Relaxed surfaces of ThPd3 (R-3m)

Miller indices refer to the conventional cell with roughly a = 5.9 Å, c = 22.4 Å. A slab's termination, or an adsorbate's site, needn't be the most stable one. Unless it was free, the lattice is the bulk crystal's, which may come from another functional.

A (0001) slab (9 Pd and 3 Th atoms), relaxed in RPBE with the first 4 atoms held:
12
Lattice="5.9482 0 0 -2.9741 5.1513 0 0 0 20.6752" pbc="T T F"
Th 2.974 1.717 10.306
Pd 0 1.784 10.364
Pd -1.429 4.259 10.364
Pd 1.429 4.259 10.364
Th 0 0 7.921
Pd 2.974 0.012 7.886
Pd 1.497 2.57 7.886
Pd 4.451 2.57 7.886
Th 0 0 12.794
Pd 2.974 0.025 12.786
Pd 1.509 2.563 12.786
Pd 4.439 2.563 12.786

A (0001) slab with H added as an adsorbate (1 H, 9 Pd and 3 Th atoms), relaxed in RPBE with the first 8 atoms held:
13
Lattice="5.9482 0 0 -2.9741 5.1513 0 0 0 20.6752" pbc="T T F"
Pd 2.974 0.012 6.636
Pd 1.497 2.57 6.636
Pd 4.451 2.57 6.636
Th 0 0 6.671
Th 2.974 1.717 9.056
Pd 0 1.784 9.114
Pd -1.429 4.259 9.114
Pd 1.429 4.259 9.114
Th -0.001 0.001 11.513
Pd 2.975 0.005 11.579
Pd 1.491 2.571 11.581
Pd 4.453 2.571 11.58
H 2.975 1.716 12.366

A (0001) slab with H added as an adsorbate (1 H, 9 Pd and 3 Th atoms), relaxed in RPBE with the first 8 atoms held:
13
Lattice="5.9482 0 0 -2.9741 5.1513 0 0 0 20.6752" pbc="T T F"
Th 0 0 6.632
Pd 2.974 0.025 6.639
Pd 1.509 2.563 6.639
Pd 4.439 2.563 6.639
Th 2.974 1.717 9.119
Pd 0 1.784 9.061
Pd -1.429 4.259 9.061
Pd 1.429 4.259 9.061
Th 0 0 11.475
Pd -1.481 2.579 11.584
Pd 1.481 2.579 11.584
Pd 0 5.144 11.584
H 2.974 1.717 12.348

A (0001) slab with H added as an adsorbate (1 H, 9 Pd and 3 Th atoms), relaxed in RPBE with the first 8 atoms held:
13
Lattice="5.9482 0 0 -2.9741 5.1513 0 0 0 20.6752" pbc="T T F"
Th 0 0 6.632
Pd 2.974 0.025 6.639
Pd 1.509 2.563 6.639
Pd 4.439 2.563 6.639
Th 2.974 1.717 9.119
Pd 0 1.784 9.061
Pd -1.429 4.259 9.061
Pd 1.429 4.259 9.061
Th 5.937 0.007 11.492
Pd 1.438 2.604 11.516
Pd 2.927 0.002 11.573
Pd 4.436 2.616 11.573
H 3.674 1.313 12.544

A (0001) slab with CO added as an adsorbate (1 C, 1 O, 9 Pd and 3 Th atoms), relaxed in RPBE with the first 8 atoms held:
14
Lattice="5.9482 0 0 -2.9741 5.1513 0 0 0 20.6752" pbc="T T F"
Pd 2.974 0.012 6.636
Pd 1.497 2.57 6.636
Pd 4.451 2.57 6.636
Th 0 0 6.671
Th 2.974 1.717 9.056
Pd 0 1.784 9.114
Pd -1.429 4.259 9.114
Pd 1.429 4.259 9.114
Pd 2.973 0.132 11.495
Pd -1.422 2.669 11.646
Pd 1.418 2.669 11.647
Th 2.973 5.145 11.557
C 0.001 2.533 13.259
O 0 2.891 14.379

A (0001) slab with CO added as an adsorbate (1 C, 1 O, 9 Pd and 3 Th atoms), relaxed in RPBE with the first 8 atoms held:
14
Lattice="5.9482 0 0 -2.9741 5.1513 0 0 0 20.6752" pbc="T T F"
Pd 2.974 0.012 6.636
Pd 1.497 2.57 6.636
Pd 4.451 2.57 6.636
Th 0 0 6.671
Th 2.974 1.717 9.056
Pd 0 1.784 9.114
Pd -1.429 4.259 9.114
Pd 1.429 4.259 9.114
Th 2.974 5.147 11.533
Pd 1.493 2.567 11.627
Pd 4.455 2.567 11.627
Pd 0 5.148 11.623
C 2.974 1.705 12.959
O 2.974 1.705 14.153
